Relaxed surfaces of Co3Ni (P63/mmc)

Miller indices refer to the conventional cell with roughly a = 5.0 Å, c = 4.0 Å. A slab's termination, or an adsorbate's site, needn't be the most stable one. Unless it was free, the lattice is the bulk crystal's, which may come from another functional.

A (10-10) slab (12 Co and 4 Ni atoms, net moment 24.9 μB), relaxed in r2SCAN:
16
Lattice="3.9993 0 0 0 4.9483 0 0 0 21.1623" pbc="T T F"
Ni 3 0 7.058
Co 3 2.474 7.12
Co 1 1.244 7.724
Co 1 3.705 7.724
Co 3 1.253 9.145
Co 3 3.696 9.145
Co 1 2.474 9.839
Ni 1 0 9.863
Co 3 0 11.323
Ni 3 2.474 11.3
Co 1 1.222 12.017
Co 1 3.727 12.017
Co 3 1.231 13.438
Co 3 3.718 13.438
Co 1 0 14.043
Ni 1 2.474 14.104

A (10-10) slab with C added as an adsorbate (1 C, 24 Co and 8 Ni atoms, net moment 49.2 μB), relaxed in r2SCAN with the first 16 atoms held:
33
Lattice="3.9993 4.9483 0 -3.9993 4.9483 0 0 0 21.1623" pbc="T T F"
Ni -1 4.948 5.808
Ni 3 4.948 5.808
Co -1 2.474 5.87
Co -1 7.422 5.87
Co 1 1.244 6.474
Co 1 3.705 6.474
Co 1 6.192 6.474
Co 1 8.653 6.474
Co -1 1.253 7.895
Co -1 3.696 7.895
Co -1 6.201 7.895
Co -1 8.644 7.895
Co 1 2.474 8.589
Ni -3 4.948 8.613
Ni 1 4.948 8.613
Co 1 7.422 8.589
Ni -1 7.422 10.036
Ni -1 2.474 10.057
Co 3 4.927 10.055
Co -1 4.969 10.055
Co 1.008 3.708 10.774
Co -2.992 6.189 10.774
Co 0.992 6.189 10.774
Co 0.992 8.656 10.774
Co -1 3.852 12.192
Co 3 6.045 12.192
Co -1 6.24 12.214
Co -1 8.605 12.214
Co -3 4.948 12.798
Co 1 4.948 12.798
Ni 0.845 2.474 12.948
Ni 1.155 7.422 12.948
C -1 2.474 13.368

A (10-10) slab with O added as an adsorbate (24 Co, 8 Ni and 1 O atoms, net moment 50.5 μB), relaxed in r2SCAN with the first 16 atoms held:
33
Lattice="3.9993 4.9483 0 -3.9993 4.9483 0 0 0 21.1623" pbc="T T F"
Ni -1 4.948 5.808
Ni 3 4.948 5.808
Co -1 2.474 5.87
Co -1 7.422 5.87
Co 1 1.244 6.474
Co 1 3.705 6.474
Co 1 6.192 6.474
Co 1 8.653 6.474
Co -1 1.253 7.895
Co -1 3.696 7.895
Co -1 6.201 7.895
Co -1 8.644 7.895
Co 1 2.474 8.589
Ni -3 4.948 8.613
Ni 1 4.948 8.613
Co 1 7.422 8.589
Ni -1.001 2.474 10.04
Co 3 4.944 10.063
Co -1.004 4.957 10.092
Ni -1.002 7.412 10.057
Co -3.003 3.733 10.762
Co 1.001 3.707 10.763
Co -3.002 6.174 10.769
Co 0.989 6.176 10.759
Co -0.984 3.687 12.159
Co 2.991 6.182 12.16
Co -0.977 8.683 12.16
Co -0.981 6.199 12.258
Co 1.032 4.949 12.771
Ni 1.028 7.437 12.83
Ni 0.981 2.507 12.939
Co -3.028 4.923 12.872
O -2.053 6.152 13.814
